Relaxed structures from a DFT study of the etch step (*Si)GeH3 + H(g) → *Si• + GeH4(g) (H• breaking the last Ge-Si back bond, from the Ge side; once the site has reacted with 2 H2) on Si0.5Ge0.5(100)-(2×1), with one H on each dimer atom

They can include metastable forms and reference structures, such as a clean host or a free molecule. Learned potentials proposed many of the starting structures, and made any amorphous part.

A slab (Ge28H26Si28), relaxed in r2SCAN+rVV10 with the first 32 atoms held:
82
Lattice="11.0667 0 0 0 11.0667 0 0 0 22.5" pbc="T T F"
H 3.598 0.842 6.015
H 9.121 0.841 6.005
H 4.704 1.916 6.021
H 10.257 1.954 6.036
H 0.807 3.582 6.037
H 6.372 3.599 6.016
H 1.93 4.685 6.029
H 7.483 4.721 6.046
H 9.133 6.326 6.044
H 3.584 6.371 6
H 4.724 7.489 6.036
H 10.237 7.505 6.044
H 0.831 9.102 6.049
H 6.342 9.119 6.042
H 1.928 10.234 6.016
H 7.467 10.225 6.018
Ge 2.767 0 6.959
Ge 8.3 0 6.959
Si 0 2.767 6.959
Ge 5.533 2.767 6.959
Ge 2.767 5.533 6.959
Si 8.3 5.533 6.959
Si 0 8.3 6.959
Si 5.533 8.3 6.959
Si 1.383 1.383 8.343
Ge 6.917 1.383 8.343
Si 4.15 4.15 8.343
Ge 9.683 4.15 8.343
Si 1.383 6.917 8.343
Si 6.917 6.917 8.343
Ge 4.15 9.683 8.343
Ge 9.683 9.683 8.343
Si 2.725 2.807 9.673
Si 0.054 5.51 9.703
Ge 5.552 5.527 9.722
Ge 2.734 8.286 9.742
Si 8.255 8.306 9.689
Si 5.549 11.047 9.713
Ge 0.004 0.026 9.76
Ge 8.325 2.761 9.786
Ge 4.116 1.382 10.982
Ge 9.664 6.898 10.981
Si 1.372 4.125 11.135
Si 6.959 4.189 11.105
Si 1.367 9.674 11.1
Si 9.716 1.4 11.183
Ge 4.162 6.921 11.176
Ge 6.903 9.67 11.171
Ge 5.537 2.778 12.361
Si 8.323 5.585 12.422
Ge 11.004 8.283 12.428
Si 2.763 11.051 12.354
Si 0.028 2.737 12.546
Ge 8.349 0.027 12.599
Ge 2.755 5.507 12.581
Si 5.507 8.296 12.609
Si 1.455 1.286 13.812
Si 4.077 9.771 13.832
Ge 6.83 1.439 13.923
Ge 4.226 4.083 13.935
Ge 9.663 4.197 13.855
Si 6.951 6.872 13.852
Ge 1.318 6.959 13.933
Si 9.749 9.657 13.915
Si 4.992 0.458 15.097
Ge 3.259 2.181 15.128
Si 6.063 5.078 15.112
Ge 2.263 8.875 15.124
Si 0.507 10.596 15.072
Ge 7.778 3.321 15.157
Ge 8.215 8.377 15.222
Si 0.08 5.424 15.261
H 1.054 4.444 15.825
H 7.204 9.367 15.822
H 10.439 6.058 16.403
H 8.883 7.666 16.399
H 5.332 0.059 16.493
H 5.717 5.475 16.509
H 0.173 11.012 16.467
H 2.838 2.515 16.567
H 8.175 2.977 16.602
H 2.664 8.546 16.571

A slab (Ge28H26Si28), relaxed in r2SCAN+rVV10 with the first 32 atoms held:
82
Lattice="11.0667 0 0 0 11.0667 0 0 0 25" pbc="T T F"
H 3.598 0.842 6.015
H 9.121 0.841 6.005
H 4.704 1.916 6.021
H 10.257 1.954 6.036
H 0.807 3.582 6.037
H 6.372 3.599 6.016
H 1.93 4.685 6.029
H 7.483 4.721 6.046
H 9.133 6.326 6.044
H 3.584 6.371 6
H 4.724 7.489 6.036
H 10.237 7.505 6.044
H 0.831 9.102 6.049
H 6.342 9.119 6.042
H 1.928 10.234 6.016
H 7.467 10.225 6.018
Ge 2.767 0 6.959
Ge 8.3 0 6.959
Si 0 2.767 6.959
Ge 5.533 2.767 6.959
Ge 2.767 5.533 6.959
Si 8.3 5.533 6.959
Si 0 8.3 6.959
Si 5.533 8.3 6.959
Si 1.383 1.383 8.343
Ge 6.917 1.383 8.343
Si 4.15 4.15 8.343
Ge 9.683 4.15 8.343
Si 1.383 6.917 8.343
Si 6.917 6.917 8.343
Ge 4.15 9.683 8.343
Ge 9.683 9.683 8.343
Si 2.725 2.807 9.673
Si 0.054 5.51 9.703
Ge 5.552 5.527 9.722
Ge 2.734 8.286 9.742
Si 8.255 8.306 9.689
Si 5.549 11.047 9.713
Ge 0.004 0.026 9.76
Ge 8.325 2.761 9.786
Ge 4.116 1.382 10.982
Ge 9.663 6.898 10.981
Si 1.371 4.125 11.135
Si 6.959 4.189 11.105
Si 1.367 9.674 11.1
Si 9.716 1.4 11.183
Ge 4.163 6.921 11.176
Ge 6.903 9.67 11.171
Ge 5.537 2.778 12.361
Si 8.323 5.585 12.421
Ge 11.004 8.283 12.428
Si 2.763 11.051 12.354
Si 0.028 2.737 12.546
Ge 8.349 0.027 12.599
Ge 2.755 5.507 12.581
Si 5.507 8.296 12.609
Si 1.455 1.286 13.812
Si 4.077 9.771 13.832
Ge 6.83 1.439 13.923
Ge 4.226 4.083 13.935
Ge 9.662 4.197 13.856
Si 6.951 6.871 13.852
Ge 1.318 6.96 13.933
Si 9.749 9.657 13.914
Si 4.992 0.458 15.097
Ge 3.259 2.181 15.128
Si 6.063 5.078 15.112
Ge 2.263 8.875 15.125
Si 0.507 10.597 15.072
Ge 7.778 3.321 15.157
Ge 8.215 8.377 15.221
Si 0.08 5.423 15.261
H 1.055 4.443 15.821
H 7.202 9.368 15.819
H 10.441 6.056 16.405
H 8.881 7.669 16.401
H 5.332 0.059 16.494
H 5.717 5.475 16.509
H 0.173 11.012 16.466
H 2.839 2.515 16.568
H 8.174 2.978 16.602
H 2.664 8.547 16.572

A slab (Ge28H28Si28), relaxed in r2SCAN+rVV10 with the first 32 atoms held:
84
Lattice="11.0667 0 0 0 11.0667 0 0 0 25" pbc="T T F"
H 3.598 0.842 6.015
H 9.121 0.841 6.005
H 4.704 1.916 6.021
H 10.257 1.954 6.036
H 0.807 3.582 6.037
H 6.372 3.599 6.016
H 1.93 4.685 6.029
H 7.483 4.721 6.046
H 9.133 6.326 6.044
H 3.584 6.371 6
H 4.724 7.489 6.036
H 10.237 7.505 6.044
H 0.831 9.102 6.049
H 6.342 9.119 6.042
H 1.928 10.234 6.016
H 7.467 10.225 6.018
Ge 2.767 0 6.959
Ge 8.3 0 6.959
Si 0 2.767 6.959
Ge 5.533 2.767 6.959
Ge 2.767 5.533 6.959
Si 8.3 5.533 6.959
Si 0 8.3 6.959
Si 5.533 8.3 6.959
Si 1.383 1.383 8.343
Ge 6.917 1.383 8.343
Si 4.15 4.15 8.343
Ge 9.683 4.15 8.343
Si 1.383 6.917 8.343
Si 6.917 6.917 8.343
Ge 4.15 9.683 8.343
Ge 9.683 9.683 8.343
Si 2.723 2.807 9.671
Si 0.044 5.51 9.705
Ge 5.554 5.525 9.727
Ge 2.746 8.282 9.72
Si 8.256 8.301 9.69
Si 5.555 11.037 9.712
Ge 11.063 0.038 9.758
Ge 8.319 2.775 9.808
Ge 4.129 1.385 10.966
Ge 9.666 6.906 10.996
Si 1.357 4.119 11.13
Si 6.969 4.23 11.145
Si 1.406 9.694 11.051
Si 9.697 1.387 11.206
Ge 4.143 6.909 11.166
Ge 6.894 9.644 11.176
Si 2.772 11.064 12.34
Ge 5.55 2.766 12.351
Ge 0.015 8.295 12.357
Si 8.327 5.646 12.499
Si 0.013 2.741 12.554
Ge 2.742 5.489 12.577
Si 5.473 8.278 12.604
Ge 8.335 11.05 12.622
Si 1.451 1.286 13.797
Si 9.863 9.659 13.842
Si 4.07 9.775 13.818
Ge 6.823 1.417 13.928
Ge 4.185 4.026 13.905
Ge 9.66 4.204 13.881
Si 6.835 6.856 13.93
Ge 1.324 6.966 13.917
H 9.193 8.65 14.698
Si 4.972 0.456 15.099
Ge 3.231 2.162 15.122
Si 5.992 4.988 15.088
Ge 2.278 8.87 15.12
Si 0.545 10.602 15.062
Ge 7.764 3.3 15.152
Si 11.017 5.577 15.273
H 7.295 9.701 15.615
Ge 7.112 8.209 15.893
H 0.83 4.719 16.118
H 10.154 6.386 16.176
H 0.163 11.014 16.445
H 5.292 0.059 16.5
H 5.648 5.363 16.492
H 2.807 2.524 16.553
H 8.146 2.964 16.603
H 5.747 8.051 16.58
H 2.691 8.537 16.562
H 8.195 7.737 16.859

A slab (Ge28H28Si28), relaxed in r2SCAN+rVV10 with the first 32 atoms held:
84
Lattice="11.0667 0 0 0 11.0667 0 0 0 25" pbc="T T F"
H 3.598 0.842 6.015
H 9.121 0.841 6.005
H 4.704 1.916 6.021
H 10.257 1.954 6.036
H 0.807 3.582 6.037
H 6.372 3.599 6.016
H 1.93 4.685 6.029
H 7.483 4.721 6.046
H 9.133 6.326 6.044
H 3.584 6.371 6
H 4.724 7.489 6.036
H 10.237 7.505 6.044
H 0.831 9.102 6.049
H 6.342 9.119 6.042
H 1.928 10.234 6.016
H 7.467 10.225 6.018
Ge 2.767 0 6.959
Ge 8.3 0 6.959
Si 0 2.767 6.959
Ge 5.533 2.767 6.959
Ge 2.767 5.533 6.959
Si 8.3 5.533 6.959
Si 0 8.3 6.959
Si 5.533 8.3 6.959
Si 1.383 1.383 8.343
Ge 6.917 1.383 8.343
Si 4.15 4.15 8.343
Ge 9.683 4.15 8.343
Si 1.383 6.917 8.343
Si 6.917 6.917 8.343
Ge 4.15 9.683 8.343
Ge 9.683 9.683 8.343
Si 2.725 2.808 9.67
Si 0.054 5.519 9.706
Ge 5.542 5.533 9.719
Si 8.259 8.304 9.69
Si 5.559 11.042 9.711
Ge 0.006 0.023 9.765
Ge 8.331 2.746 9.765
Ge 2.719 8.292 9.763
Ge 4.114 1.369 10.965
Ge 9.655 6.895 10.995
Si 1.379 4.14 11.13
Si 6.939 4.148 11.055
Si 1.325 9.662 11.143
Si 9.726 1.415 11.175
Ge 4.171 6.937 11.195
Ge 6.926 9.677 11.175
Ge 5.522 2.771 12.347
Si 2.775 11.04 12.344
Si 8.308 5.508 12.354
Si 0.045 2.75 12.539
Ge 10.937 8.276 12.514
Ge 8.364 0.055 12.597
Ge 2.75 5.522 12.591
Si 5.543 8.309 12.626
Si 1.514 1.331 13.779
Ge 9.657 4.188 13.84
Si 6.951 6.77 13.78
Si 4.097 9.777 13.835
Ge 6.823 1.446 13.91
Ge 4.234 4.096 13.922
Ge 1.312 6.962 13.964
Si 9.765 9.779 14.001
H 7.969 7.467 14.61
Si 0.597 10.671 15.046
Si 4.99 0.478 15.099
Ge 3.278 2.215 15.118
Si 6.067 5.051 15.105
Ge 2.281 8.891 15.12
Ge 7.781 3.304 15.154
Si 10.991 5.546 15.274
H 6.939 9.306 15.684
Ge 8.431 9.483 15.964
H 0.762 4.647 16.12
H 10.112 6.341 16.175
H 0.287 0.016 16.448
H 5.322 0.1 16.502
H 2.83 2.549 16.547
H 5.721 5.487 16.489
H 8.176 2.952 16.598
H 2.673 8.587 16.575
H 8.595 10.826 16.691
H 8.903 8.37 16.894

A slab (Ge28H28Si28), relaxed in r2SCAN+rVV10 with the first 32 atoms held:
84
Lattice="11.0667 0 0 0 11.0667 0 0 0 25" pbc="T T F"
H 3.598 0.842 6.015
H 9.121 0.841 6.005
H 4.704 1.916 6.021
H 10.257 1.954 6.036
H 0.807 3.582 6.037
H 6.372 3.599 6.016
H 1.93 4.685 6.029
H 7.483 4.721 6.046
H 9.133 6.326 6.044
H 3.584 6.371 6
H 4.724 7.489 6.036
H 10.237 7.505 6.044
H 0.831 9.102 6.049
H 6.342 9.119 6.042
H 1.928 10.234 6.016
H 7.467 10.225 6.018
Ge 2.767 0 6.959
Ge 8.3 0 6.959
Si 0 2.767 6.959
Ge 5.533 2.767 6.959
Ge 2.767 5.533 6.959
Si 8.3 5.533 6.959
Si 0 8.3 6.959
Si 5.533 8.3 6.959
Si 1.383 1.383 8.343
Ge 6.917 1.383 8.343
Si 4.15 4.15 8.343
Ge 9.683 4.15 8.343
Si 1.383 6.917 8.343
Si 6.917 6.917 8.343
Ge 4.15 9.683 8.343
Ge 9.683 9.683 8.343
Si 2.725 2.809 9.671
Si 0.054 5.519 9.706
Ge 5.542 5.533 9.718
Si 8.261 8.304 9.69
Si 5.559 11.042 9.711
Ge 0.006 0.023 9.765
Ge 8.331 2.745 9.764
Ge 2.718 8.293 9.763
Ge 4.113 1.37 10.967
Ge 9.655 6.896 10.994
Si 1.379 4.14 11.13
Si 6.939 4.146 11.053
Si 1.325 9.663 11.144
Si 9.728 1.416 11.176
Ge 4.173 6.94 11.192
Ge 6.929 9.678 11.175
Ge 5.522 2.773 12.349
Si 8.308 5.506 12.35
Si 2.775 11.041 12.346
Si 0.045 2.75 12.54
Ge 10.939 8.276 12.514
Ge 8.368 0.055 12.599
Ge 2.753 5.524 12.59
Si 5.545 8.309 12.623
Si 1.515 1.333 13.783
Ge 9.658 4.191 13.838
Si 6.954 6.771 13.773
Si 4.1 9.778 13.835
Ge 6.827 1.448 13.909
Ge 4.237 4.1 13.927
Ge 1.315 6.962 13.963
Si 9.771 9.775 14.004
H 7.984 7.47 14.586
Si 4.995 0.479 15.099
Ge 3.283 2.217 15.122
Si 6.075 5.055 15.108
Ge 2.287 8.89 15.121
Si 0.6 10.673 15.051
Ge 7.787 3.306 15.154
Si 10.998 5.544 15.272
H 6.932 9.303 15.666
Ge 8.424 9.466 15.959
H 0.771 4.638 16.107
H 10.128 6.335 16.186
H 0.283 0.019 16.451
H 5.332 0.098 16.501
H 5.731 5.494 16.492
H 2.834 2.547 16.553
H 8.187 2.95 16.595
H 2.682 8.576 16.573
H 8.589 10.8 16.703
H 8.879 8.34 16.884

A slab (Ge28H29Si28, net moment 1 μB), relaxed in r2SCAN+rVV10 with the first 32 atoms held:
85
Lattice="11.0667 0 0 0 11.0667 0 0 0 25" pbc="T T F"
H 3.598 0.842 6.015
H 9.121 0.841 6.005
H 4.704 1.916 6.021
H 10.257 1.954 6.036
H 0.807 3.582 6.037
H 6.372 3.599 6.016
H 1.93 4.685 6.029
H 7.483 4.721 6.046
H 9.133 6.326 6.044
H 3.584 6.371 6
H 4.724 7.489 6.036
H 10.237 7.505 6.044
H 0.831 9.102 6.049
H 6.342 9.119 6.042
H 1.928 10.234 6.016
H 7.467 10.225 6.018
Ge 2.767 0 6.959
Ge 8.3 0 6.959
Si 0 2.767 6.959
Ge 5.533 2.767 6.959
Ge 2.767 5.533 6.959
Si 8.3 5.533 6.959
Si 0 8.3 6.959
Si 5.533 8.3 6.959
Si 1.383 1.383 8.343
Ge 6.917 1.383 8.343
Si 4.15 4.15 8.343
Ge 9.683 4.15 8.343
Si 1.383 6.917 8.343
Si 6.917 6.917 8.343
Ge 4.15 9.683 8.343
Ge 9.683 9.683 8.343
Si 2.723 2.809 9.67
Si 0.056 5.521 9.701
Ge 5.541 5.538 9.723
Si 8.251 8.307 9.692
Si 5.563 11.039 9.708
Ge 0.011 0.022 9.769
Ge 8.334 2.742 9.764
Ge 2.722 8.289 9.762
Ge 4.127 1.367 10.965
Ge 9.655 6.896 10.984
Si 1.38 4.143 11.129
Si 6.945 4.15 11.051
Si 9.728 1.409 11.179
Ge 4.165 6.941 11.203
Si 1.33 9.647 11.151
Ge 6.913 9.678 11.183
Si 2.73 0.022 12.315
Ge 5.526 2.78 12.343
Si 8.328 5.498 12.345
Si 0.042 2.758 12.532
Ge 10.928 8.272 12.511
Ge 8.358 0.051 12.598
Ge 2.748 5.521 12.597
Si 5.544 8.297 12.634
Si 6.975 6.764 13.748
Si 1.522 1.359 13.768
Ge 9.658 4.181 13.838
Ge 6.818 1.444 13.896
Ge 4.245 4.1 13.928
Ge 1.297 6.959 13.957
Si 9.771 9.785 13.996
Si 4.45 9.377 14.478
H 7.963 7.504 14.579
Si 0.604 10.699 15.007
Ge 3.295 2.203 15.11
Ge 7.781 3.299 15.143
Si 6.087 5.063 15.096
Si 5.033 0.494 15.165
Ge 2.212 8.88 15.164
Si 11.003 5.525 15.269
H 5.118 8.569 15.563
H 7.086 9.243 15.919
Ge 8.583 9.484 16.05
H 0.798 4.616 16.079
H 10.14 6.297 16.204
H 0.301 0.043 16.41
H 2.833 2.531 16.538
H 5.745 5.505 16.479
H 5.457 0.367 16.593
H 8.184 2.936 16.581
H 2.341 8.519 16.658
H 8.772 10.838 16.745
H 9.196 8.403 16.936

A slab (Ge27H25Si28, net moment 1 μB), relaxed in r2SCAN+rVV10 with the first 32 atoms held:
80
Lattice="11.0667 0 0 0 11.0667 0 0 0 25" pbc="T T F"
H 3.598 0.842 6.015
H 9.121 0.841 6.005
H 4.704 1.916 6.021
H 10.257 1.954 6.036
H 0.807 3.582 6.037
H 6.372 3.599 6.016
H 1.93 4.685 6.029
H 7.483 4.721 6.046
H 9.133 6.326 6.044
H 3.584 6.371 6
H 4.724 7.489 6.036
H 10.237 7.505 6.044
H 0.831 9.102 6.049
H 6.342 9.119 6.042
H 1.928 10.234 6.016
H 7.467 10.225 6.018
Ge 2.767 0 6.959
Ge 8.3 0 6.959
Si 0 2.767 6.959
Ge 5.533 2.767 6.959
Ge 2.767 5.533 6.959
Si 8.3 5.533 6.959
Si 0 8.3 6.959
Si 5.533 8.3 6.959
Si 1.383 1.383 8.343
Ge 6.917 1.383 8.343
Si 4.15 4.15 8.343
Ge 9.683 4.15 8.343
Si 1.383 6.917 8.343
Si 6.917 6.917 8.343
Ge 4.15 9.683 8.343
Ge 9.683 9.683 8.343
Si 2.724 2.807 9.673
Si 0.052 5.511 9.704
Ge 5.547 5.529 9.722
Ge 2.741 8.283 9.742
Si 8.256 8.305 9.688
Si 5.551 11.046 9.713
Ge 0.001 0.03 9.763
Ge 8.327 2.756 9.786
Ge 4.115 1.381 10.979
Ge 9.663 6.899 10.983
Si 1.369 4.125 11.135
Si 6.953 4.183 11.091
Si 1.372 9.676 11.089
Si 9.714 1.398 11.198
Ge 4.162 6.92 11.189
Ge 6.904 9.666 11.17
Ge 5.535 2.777 12.356
Si 8.312 5.574 12.404
Ge 11.006 8.291 12.423
Si 2.761 11.052 12.352
Ge 8.337 0.013 12.618
Si 0.03 2.742 12.559
Ge 2.747 5.502 12.591
Si 5.511 8.302 12.618
Si 1.467 1.294 13.813
Si 6.94 6.847 13.841
Si 4.075 9.775 13.829
Ge 6.823 1.441 13.922
Ge 4.23 4.081 13.933
Ge 9.653 4.204 13.853
Ge 1.311 6.965 13.931
Si 9.796 9.688 13.902
H 7.83 7.684 14.71
Si 4.992 0.457 15.1
Ge 3.265 2.187 15.133
Si 6.06 5.067 15.117
Ge 2.268 8.874 15.123
Si 0.53 10.605 15.08
Ge 7.776 3.317 15.156
Si 10.959 5.607 15.266
H 10.055 6.452 16.098
H 0.708 4.76 16.183
H 5.344 0.045 16.49
H 5.707 5.468 16.51
H 0.199 11.03 16.472
H 2.838 2.529 16.569
H 8.177 2.969 16.599
H 2.676 8.539 16.567
